Relaxed surfaces of Ga4Te11Cd9 (Pmm2)

Miller indices refer to the conventional cell with roughly a = 4.5 Å, b = 13.6 Å, c = 12.7 Å. A slab's termination, or an adsorbate's site, needn't be the most stable one. Unless it was free, the lattice is the bulk crystal's, which may come from another functional.

A (010) slab (9 Cd, 4 Ga and 11 Te atoms), relaxed in r2SCAN+rVV10 with the first 8 atoms held:
24
Lattice="4.5277 0 0 0 12.8102 0 0 0 25.6235" pbc="T T F"
Te 2.264 2.912 11.694
Cd 0 8.056 11.834
Te 2.264 9.714 11.927
Ga 0 1.286 12.045
Cd 2.264 4.565 13.983
Te 0 6.234 13.983
Ga 2.264 11.571 13.983
Ga 0 12.541 13.983
Te 2.264 3.387 6.874
Te 2.264 9.818 7.018
Cd 0 2.091 7.752
Cd 0 8.456 7.815
Cd 2.264 4.638 9.389
Cd 2.264 11.142 9.484
Te 0 0.053 9.621
Te 0 6.337 9.586
Ga 0 1.226 15.976
Te 2.264 9.613 15.992
Te 2.264 2.891 16.246
Cd 0 7.923 16.29
Cd 2.264 11.665 17.827
Cd 2.264 5.133 17.898
Te 0 0.294 18.528
Te 0 6.493 18.706

A (010) slab (9 Cd, 4 Ga and 11 Te atoms), relaxed in r2SCAN+rVV10 with the first 8 atoms held:
24
Lattice="4.5277 0 0 0 12.8102 0 0 0 25.8438" pbc="T T F"
Ga 0 1.286 11.416
Te 2.264 9.714 11.534
Cd 0 8.056 11.627
Te 2.264 2.912 11.767
Te 0 0.091 13.888
Cd 2.264 4.767 13.908
Te 0 6.432 13.929
Cd 2.264 11.216 13.906
Te 2.264 2.93 7.095
Te 2.264 9.947 7.201
Cd 0 8.551 7.902
Ga 0 1.605 8.006
Cd 2.264 4.532 9.412
Te 0 6.234 9.444
Ga 2.264 11.546 9.419
Ga 0 12.485 9.528
Te 2.264 9.579 16.18
Te 2.264 3.213 16.26
Cd 0 1.528 16.372
Cd 0 7.889 16.376
Cd 2.264 11.652 17.996
Cd 2.264 5.294 18.066
Te 0 0.172 18.824
Te 0 6.64 18.879

A (100) slab (27 Cd, 12 Ga and 33 Te atoms), relaxed in r2SCAN+rVV10 with the first 24 atoms held:
72
Lattice="12.8102 0 0 0 13.5854 0 0 0 25.6992" pbc="T T F"
Cd 4.565 0 11.718
Ga 11.571 0 11.718
Te 9.714 2.056 11.718
Te 2.912 2.288 11.718
Cd 4.767 4.429 11.718
Cd 11.216 4.428 11.718
Te 3.251 6.793 11.718
Te 9.676 6.793 11.718
Cd 4.767 9.156 11.718
Cd 11.216 9.158 11.718
Te 2.912 11.297 11.718
Te 9.714 11.53 11.718
Te 6.234 0 13.982
Ga 12.541 0 13.982
Ga 1.286 1.937 13.982
Cd 8.056 2.148 13.982
Te 0.091 4.41 13.982
Te 6.432 4.451 13.982
Cd 1.615 6.793 13.982
Cd 7.995 6.793 13.982
Te 6.432 9.135 13.982
Te 0.091 9.175 13.982
Cd 8.056 11.437 13.982
Ga 1.286 11.648 13.982
Te 3.058 6.793 6.837
Te 9.539 6.793 6.897
Te 9.606 2.031 6.951
Te 9.606 11.554 6.951
Te 2.803 2.299 7.205
Te 2.803 11.286 7.205
Cd 10.791 4.442 7.683
Cd 10.791 9.143 7.683
Cd 4.188 0 7.825
Cd 4.322 4.54 7.791
Cd 4.322 9.045 7.791
Ga 11.082 0 7.86
Cd 1.751 6.793 9.322
Cd 8.136 6.793 9.338
Ga 1.349 2.004 9.449
Cd 8.154 2.171 9.372
Cd 8.154 11.415 9.372
Ga 1.349 11.581 9.449
Te 6.348 0 9.508
Te 0.116 4.439 9.457
Te 6.501 4.478 9.465
Te 0.116 9.146 9.457
Te 6.501 9.107 9.465
Ga 12.765 0 9.593
Te 2.966 2.303 16.102
Te 2.966 11.282 16.102
Te 9.749 2.056 16.223
Te 3.27 6.793 16.234
Te 9.737 6.793 16.218
Te 9.749 11.53 16.223
Cd 4.607 0 16.338
Ga 11.71 0 16.329
Cd 4.836 4.446 16.357
Cd 11.3 4.415 16.374
Cd 4.836 9.139 16.357
Cd 11.3 9.171 16.374
Cd 7.567 2.186 17.923
Cd 7.555 6.793 17.94
Cd 7.567 11.4 17.923
Ga 0.904 1.843 17.971
Cd 1.113 6.793 18
Ga 0.904 11.743 17.971
Te 6.078 0 18.723
Te 0.012 4.343 18.719
Te 0.012 9.242 18.719
Te 6.274 4.484 18.754
Te 6.274 9.102 18.754
Ga 12.207 0 18.909

A (134) slab (45 Cd, 20 Ga and 55 Te atoms), relaxed in r2SCAN+rVV10 with the first 24 atoms held:
120
Lattice="19.2137 0 0 -6.405 18.1118 0 0 0 24.079" pbc="T T F"
Ga 11.227 2.025 11.719
Cd 15.317 3.715 11.936
Te 12.597 4.47 11.912
Ga 4.088 15.028 11.914
Te 8.361 16.52 11.888
Te 16.963 5.995 11.983
Cd 13.386 9.75 12.029
Ga 6.495 14.426 12.045
Cd 7.013 0.704 12.059
Te 8.683 2.979 12.11
Cd 9.08 8.303 12.114
Te 10.705 10.575 12.139
Cd -1.488 11.272 12.082
Te -4.199 12.04 12.085
Te 0.216 13.503 12.075
Cd 11.111 15.887 12.128
Cd -3.746 17.353 12.096
Te 19.175 0.043 12.163
Te 4.314 1.524 12.153
Cd 0.483 5.351 12.198
Cd 4.735 6.842 12.16
Te 6.38 9.135 12.229
Te 2.056 7.674 12.284
Ga 2.908 12.913 12.36
Ga 13.294 9.451 6.854
Te 0.017 0.183 7.243
Te -0.064 13.712 7.223
Te 4.314 1.663 7.269
Te 8.72 3.091 7.29
Te 16.877 5.847 7.339
Te 10.725 10.779 7.267
Te 14.707 11.971 7.261
Te 2.009 7.698 7.354
Te 6.268 9.298 7.372
Te 4.125 15.42 7.501
Te 8.431 16.912 7.494
Cd -1.872 11.746 7.926
Ga 12.69 4.15 8.037
Cd 8.925 8.891 8.004
Cd 6.897 1.125 8.061
Cd 4.617 7.235 8.148
Cd 11.077 16.354 8.139
Cd -3.798 17.744 8.07
Ga 11.041 2.305 8.21
Ga 15.149 4.094 8.163
Cd 0.343 5.659 8.154
Cd 2.484 13.302 8.198
Cd 6.723 14.828 8.199
Ga 12.273 6.01 9.61
Cd 16.317 7.48 9.641
Te 13.632 8.277 9.65
Cd 14.43 13.37 9.614
Ga 14.013 0.057 9.72
Cd -0.439 1.411 9.71
Te 15.959 2.076 9.715
Cd 3.85 2.928 9.726
Cd 8.164 4.439 9.73
Te -1.17 9.719 9.732
Cd 10.24 11.977 9.701
Cd -0.445 14.959 9.708
Ga 11.59 0.533 9.789
Te 9.699 6.814 9.77
Cd 1.569 9.017 9.811
Cd 5.845 10.582 9.832
Te 1.254 17.251 9.815
Te 5.448 5.261 9.899
Te 11.778 14.344 9.873
Te -3.164 15.746 9.853
Te 1.133 3.74 9.956
Te 7.492 12.893 10.005
Ga 3.911 16.533 9.98
Te 3.137 11.379 10.064
Ga 3.725 16.371 13.96
Te 11.551 0.701 14.112
Te 7.325 12.771 14.111
Te 15.906 2.148 14.199
Ga 3.124 11.235 14.155
Te 13.955 8.206 14.337
Cd 7.852 17.949 14.303
Cd 12.299 5.911 14.437
Te 9.607 6.743 14.389
Cd -2.528 7.46 14.431
Te -0.828 9.709 14.352
Ga 5.488 10.626 14.392
Te 11.718 14.33 14.392
Cd -0.414 14.981 14.411
Te -3.135 15.783 14.377
Te 1.192 17.317 14.353
Cd 3.785 3.054 14.53
Te 1.016 3.806 14.488
Cd 7.902 4.472 14.504
Te 5.254 5.443 14.542
Cd 10.064 12.036 14.493
Cd 14.439 13.471 14.475
Cd 18.632 1.481 14.563
Ga 1.895 9.148 14.633
Ga 2.627 12.98 15.802
Cd 6.627 14.743 15.914
Cd 11.018 2.676 16.006
Cd 15.415 4.15 16.037
Cd 8.86 8.849 16.048
Cd 6.801 1.177 16.145
Ga 0.646 5.919 16.144
Cd 13.205 10.222 16.085
Cd -1.634 11.729 16.068
Cd 10.941 16.316 16.144
Cd -3.923 17.772 16.133
Ga 2.769 7.315 16.169
Te 3.955 15.285 16.446
Te 6.211 9.323 16.562
Te -1.938 6.061 16.817
Te 0.236 13.655 16.815
Te 8.289 16.758 16.804
Te 4.208 1.651 16.94
Te 8.488 3.196 16.949
Te 12.82 4.594 16.859
Te 10.632 10.769 16.929
Te -4.227 12.181 16.908
Te 19.103 0.158 16.982
Ga 5.122 6.699 17.207

A (001) slab (18 Cd, 8 Ga and 22 Te atoms), relaxed in r2SCAN+rVV10 with the first 18 atoms held:
48
Lattice="9.0553 0 0 4.5277 13.5854 0 0 0 27.2514" pbc="T T F"
Ga 0 0 11.736
Ga 4.528 0 11.736
Te 4.528 4.41 12.097
Te 9.055 4.41 12.097
Te 4.528 9.175 12.097
Te 9.055 9.175 12.097
Ga 4.528 1.937 13.292
Ga 9.055 1.937 13.292
Ga 4.528 11.648 13.292
Ga 9.055 11.648 13.292
Cd 4.528 6.793 13.62
Cd 9.055 6.793 13.62
Te 2.264 2.288 14.918
Te 6.792 2.288 14.918
Te 6.792 11.297 14.918
Te 11.319 11.297 14.918
Te 2.264 6.793 15.257
Te 6.792 6.793 15.257
Cd 4.528 6.793 8.707
Cd 9.055 1.885 8.827
Te 2.624 2.061 8.822
Te 6.432 2.061 8.822
Te 7.152 6.793 8.789
Te 10.959 6.793 8.789
Te 6.432 11.524 8.822
Te 11.679 11.524 8.822
Cd 9.055 11.7 8.827
Cd 2.259 4.422 10.377
Cd 6.797 4.422 10.377
Cd 6.797 9.164 10.377
Cd 11.314 9.164 10.377
Ga 2.264 0 10.727
Ga 6.792 0 10.727
Cd 2.264 0 16.582
Cd 6.792 0 16.582
Cd 2.274 4.427 16.798
Cd 6.781 4.427 16.798
Cd 6.781 9.159 16.798
Cd 11.33 9.159 16.798
Te 9.055 0.423 18.296
Te 9.055 13.162 18.296
Cd 9.055 6.793 18.438
Te 9.055 4.146 18.504
Te 4.528 4.811 18.528
Te 4.528 8.774 18.528
Te 9.055 9.439 18.504
Cd 4.528 2.187 18.566
Cd 4.528 11.398 18.566

A (010) slab (18 Cd, 8 Ga and 22 Te atoms), relaxed in r2SCAN+rVV10:
48
Lattice="4.5277 0 0 0 25.6204 0 0 0 27.9654" pbc="T T F"
Te 2.264 16.216 6.845
Te 2.264 22.75 7.13
Cd 0 14.964 7.742
Cd 0 21.445 7.95
Te 0 6.026 9.191
Cd 2.264 17.608 9.306
Te 0 0.369 9.513
Te 0 12.781 9.491
Cd 2.264 24.307 9.496
Te 0 19.236 9.644
Cd 2.264 4.706 10.117
Cd 2.264 11.333 10.156
Cd 0 7.601 11.482
Te 2.264 15.682 11.482
Te 2.264 9.292 11.924
Te 2.264 22.592 11.867
Ga 0 0.996 12.05
Te 2.264 2.686 12.011
Cd 0 20.922 11.978
Ga 0 14.094 12.068
Cd 2.264 17.308 13.791
Ga 2.264 11.395 13.884
Ga 0 12.379 13.892
Te 0 6.166 13.953
Te 0 18.976 14.013
Ga 2.264 24.205 14.081
Ga 0 25.189 14.074
Cd 2.264 4.498 14.174
Ga 0 1.284 15.897
Ga 0 13.806 15.916
Cd 0 8.112 15.988
Te 2.264 15.496 15.954
Te 2.264 22.102 16.042
Te 2.264 9.782 16.098
Te 2.264 2.872 16.484
Cd 0 20.411 16.484
Cd 2.264 17.516 17.848
Cd 2.264 24.143 17.81
Te 0 6.426 18.322
Cd 2.264 11.497 18.47
Te 0 13.18 18.453
Te 0 25.591 18.475
Cd 2.264 4.798 18.659
Te 0 18.837 18.774
Cd 0 8.635 20.016
Cd 0 2.154 20.223
Te 2.264 9.94 20.835
Te 2.264 3.405 21.121

A (100) slab (54 Cd, 24 Ga and 66 Te atoms), relaxed in r2SCAN+rVV10:
144
Lattice="13.5854 0 0 0 25.6204 0 0 0 27.963" pbc="T T F"
Te 6.793 9.724 6.808
Te 6.793 3.181 6.91
Te 2.061 3.139 6.969
Te 11.524 3.139 6.969
Te 2.292 9.953 7.222
Te 11.293 9.953 7.222
Cd 4.474 1.927 7.781
Cd 9.112 1.927 7.781
Cd 4.575 8.505 7.845
Cd 9.011 8.505 7.845
Cd 0 8.598 7.891
Ga 0 1.79 7.967
Cd 6.793 11.354 9.148
Te 4.39 12.883 9.15
Te 9.196 12.883 9.15
Te 4.505 19.376 9.184
Te 9.081 19.376 9.184
Te 0 19.542 9.228
Cd 2.198 4.667 9.328
Cd 6.793 4.653 9.302
Cd 11.387 4.667 9.328
Ga 1.468 23.528 9.289
Ga 12.117 23.528 9.289
Ga 2.155 11.472 9.43
Ga 11.43 11.472 9.43
Te 4.208 25.307 9.385
Te 9.377 25.307 9.385
Te 4.496 6.292 9.505
Te 9.09 6.292 9.505
Te 0 6.411 9.55
Ga 0 0.09 9.714
Ga 0 12.621 9.928
Cd 6.793 24.485 9.942
Cd 2.208 18.09 10.019
Cd 11.377 18.09 10.019
Cd 6.793 18.082 10.061
Te 6.793 9.606 11.471
Te 6.793 2.968 11.609
Cd 4.454 14.239 11.557
Cd 9.131 14.239 11.557
Cd 4.42 20.83 11.575
Cd 9.166 20.83 11.575
Cd 4.416 1.386 11.683
Cd 9.169 1.386 11.683
Te 2.143 3.059 11.668
Te 11.442 3.059 11.668
Te 2.313 9.817 11.699
Te 11.273 9.817 11.699
Te 2.135 15.905 11.724
Te 6.793 15.862 11.732
Te 11.451 15.905 11.724
Cd 0 20.851 11.723
Cd 4.509 7.993 11.798
Cd 9.077 7.993 11.798
Cd 0 8.184 11.783
Ga 0 14.224 11.761
Te 6.793 22.377 11.768
Ga 0 1.332 11.851
Te 2.226 22.608 11.891
Te 11.36 22.608 11.891
Cd 6.793 11.088 13.83
Cd 6.793 4.637 13.884
Cd 2.251 4.718 13.919
Cd 11.335 4.718 13.919
Ga 1.944 11.459 13.906
Ga 11.641 11.459 13.906
Te 4.414 12.658 13.919
Te 9.171 12.658 13.919
Ga 0 13.015 13.914
Te 4.538 19.16 13.901
Te 9.048 19.16 13.901
Ga 0 0.205 14.049
Te 0 6.414 13.956
Cd 2.251 17.528 14.044
Cd 11.335 17.528 14.044
Te 0 19.224 14.007
Te 4.414 25.468 14.044
Te 9.171 25.468 14.044
Te 4.538 6.35 14.062
Te 9.048 6.35 14.062
Cd 6.793 17.447 14.079
Cd 6.793 23.898 14.133
Ga 1.944 24.269 14.057
Ga 11.641 24.269 14.057
Te 2.226 9.797 16.072
Te 11.36 9.797 16.072
Ga 0 14.142 16.112
Ga 0 1.414 16.202
Te 2.135 3.095 16.239
Te 6.793 3.051 16.231
Te 11.451 3.095 16.239
Cd 0 8.041 16.24
Te 6.793 9.567 16.195
Cd 4.509 20.804 16.165
Cd 9.077 20.804 16.165
Cd 0 20.994 16.18
Cd 4.416 14.196 16.28
Cd 9.169 14.196 16.28
Te 2.143 15.869 16.295
Te 11.442 15.869 16.295
Te 2.313 22.627 16.264
Te 11.273 22.627 16.264
Cd 4.454 1.428 16.406
Cd 9.131 1.428 16.406
Cd 4.42 8.02 16.388
Cd 9.166 8.02 16.388
Te 6.793 15.778 16.354
Te 6.793 22.416 16.492
Cd 2.208 5.28 17.944
Cd 6.793 5.272 17.902
Cd 11.377 5.28 17.944
Cd 6.793 11.675 18.021
Ga 0 25.431 18.035
Ga 0 12.9 18.249
Te 0 19.221 18.413
Te 4.496 19.102 18.458
Te 9.09 19.102 18.458
Ga 2.155 24.282 18.533
Ga 11.43 24.282 18.533
Te 4.208 12.497 18.578
Te 9.377 12.497 18.578
Cd 2.198 17.477 18.635
Cd 11.387 17.477 18.635
Te 0 6.732 18.735
Ga 1.468 10.717 18.674
Ga 12.117 10.717 18.674
Cd 6.793 17.464 18.661
Te 4.39 0.073 18.813
Te 9.196 0.073 18.813
Te 4.505 6.566 18.779
Te 9.081 6.566 18.779
Cd 6.793 24.164 18.815
Ga 0 14.601 19.996
Cd 4.575 21.315 20.118
Cd 9.011 21.315 20.118
Cd 0 21.408 20.072
Cd 4.474 14.738 20.182
Cd 9.112 14.738 20.182
Te 2.292 22.763 20.741
Te 11.293 22.763 20.741
Te 2.061 15.949 20.995
Te 11.524 15.949 20.995
Te 6.793 15.991 21.053
Te 6.793 22.534 21.155
